Relaxed crystal structures

HfTa5Al2 (P-4m2), relaxed in r2SCAN:
{"group": "P-4m2", "cell": {"a": 5.222, "c": 5.225}, "sites": [["Hf", "1a", 0, 0, 0], ["Ta", "1d", 0, 0, 0.5], ["Ta", "4k", 0.2513, 0.5, 0.2572], ["Al", "2g", 0, 0.5, 0.7484]]}

Ta3Al2 (Cmmm), relaxed in r2SCAN:
{"group": "Cmmm", "cell": {"a": 13.94, "b": 13.925, "c": 5.226}, "sites": [["Al", "2a", 0, 0, 0], ["Al", "2c", 0.5, 0, 0.5], ["Al", "4g", 0.4014, 0, 0], ["Ta", "4j", 0, 0.1033, 0.5], ["Ta", "8p", 0.2966, 0.1656, 0], ["Ta", "8q", 0.1673, 0.2035, 0.5], ["Al", "8p", 0.0983, 0.1661, 0], ["Al", "8q", 0.3348, 0.0998, 0.5], ["Ta", "8o", 0.1823, 0, 0.2513], ["Ta", "8n", 0, 0.3205, 0.2515]]}

HfTa23C12 (P3m1), relaxed in r2SCAN:
{"group": "P3m1", "cell": {"a": 6.231, "c": 14.87}, "sites": [["Hf", "1c", "2/3", "1/3", 0.0873], ["Ta", "3d", 0.1665, 0.8335, 0.084], ["Ta", "1c", "2/3", "1/3", 0.4188], ["Ta", "3d", 0.167, 0.833, 0.4187], ["Ta", "1c", "2/3", "1/3", 0.7509], ["Ta", "3d", 0.1666, 0.8334, 0.751], ["Ta", "1b", "1/3", "2/3", 0.2483], ["Ta", "3d", 0.8341, 0.1659, 0.2509], ["Ta", "1b", "1/3", "2/3", 0.5828], ["Ta", "3d", 0.8333, 0.1667, 0.5826], ["Ta", "1b", "1/3", "2/3", 0.914], ["Ta", "3d", 0.8333, 0.1667, 0.9153], ["C", "1a", 0, 0, -0.0002], ["C", "3d", 0.4979, 0.5021, 0.9986], ["C", "1a", 0, 0, 0.3349], ["C", "3d", 0.4999, 0.5001, 0.3345], ["C", "1a", 0, 0, 0.6668], ["C", "3d", 0.5, 0.5, 0.6668]]}

HfTa11C6 (P31m), relaxed in r2SCAN:
{"group": "P31m", "cell": {"a": 5.406, "c": 9.938}, "sites": [["Hf", "1a", 0, 0, 0.131], ["Ta", "2b", "1/3", "2/3", 0.1254], ["Ta", "3c", 0.6631, 0, 0.3753], ["Ta", "1a", 0, 0, 0.6263], ["Ta", "2b", "1/3", "2/3", 0.6276], ["Ta", "3c", 0.6685, 0, 0.8725], ["C", "3c", 0.3376, 0, 0.9978], ["C", "3c", 0.3327, 0, 0.5015]]}

HfTa13C7 (P3), relaxed in r2SCAN:
{"group": "P3", "cell": {"a": 8.254, "c": 4.965}, "sites": [["Hf", "1a", 0, 0, 0.2623], ["Ta", "3d", 0.286, 0.8569, 0.2528], ["Ta", "3d", 0.7141, 0.1433, 0.2518], ["Ta", "1b", "1/3", "2/3", 0.7471], ["Ta", "3d", 0.7605, 0.9522, 0.7504], ["Ta", "3d", 0.619, 0.5237, 0.7435], ["C", "1c", "2/3", "1/3", -0.0025], ["C", "3d", 0.2416, 0.0482, 0.9981], ["C", "3d", 0.3813, 0.4765, -0.0001]]}

HfTa11C6 (P-3m1), relaxed in r2SCAN:
{"group": "P-3m1", "cell": {"a": 6.242, "c": 14.91}, "sites": [["Hf", "2d", "1/3", "2/3", 0.2465], ["Ta", "6i", 0.8335, 0.1665, 0.2497], ["Ta", "2d", "2/3", "1/3", 0.0861], ["Ta", "6i", 0.1663, 0.8337, 0.0833], ["Ta", "2d", "2/3", "1/3", 0.4191], ["Ta", "6i", 0.1667, 0.8333, 0.418], ["C", "1a", 0, 0, 0], ["C", "3e", 0.5, 0, 0], ["C", "2c", 0, 0, 0.3338], ["C", "6i", 0.5022, 0.4978, 0.3349]]}

HfTa11C6 (P-3m1), relaxed in r2SCAN:
{"group": "P-3m1", "cell": {"a": 3.119, "c": 29.776}, "sites": [["Hf", "1a", 0, 0, 0], ["Ta", "2d", "1/3", "2/3", 0.0879], ["Ta", "2c", 0, 0, 0.1695], ["Ta", "2d", "1/3", "2/3", 0.2536], ["Ta", "2c", 0, 0, 0.3351], ["Ta", "2d", "1/3", "2/3", 0.4193], ["Ta", "1b", 0, 0, 0.5], ["C", "2d", "2/3", "1/3", 0.0476], ["C", "2d", "2/3", "1/3", 0.2116], ["C", "2d", "2/3", "1/3", 0.3771]]}
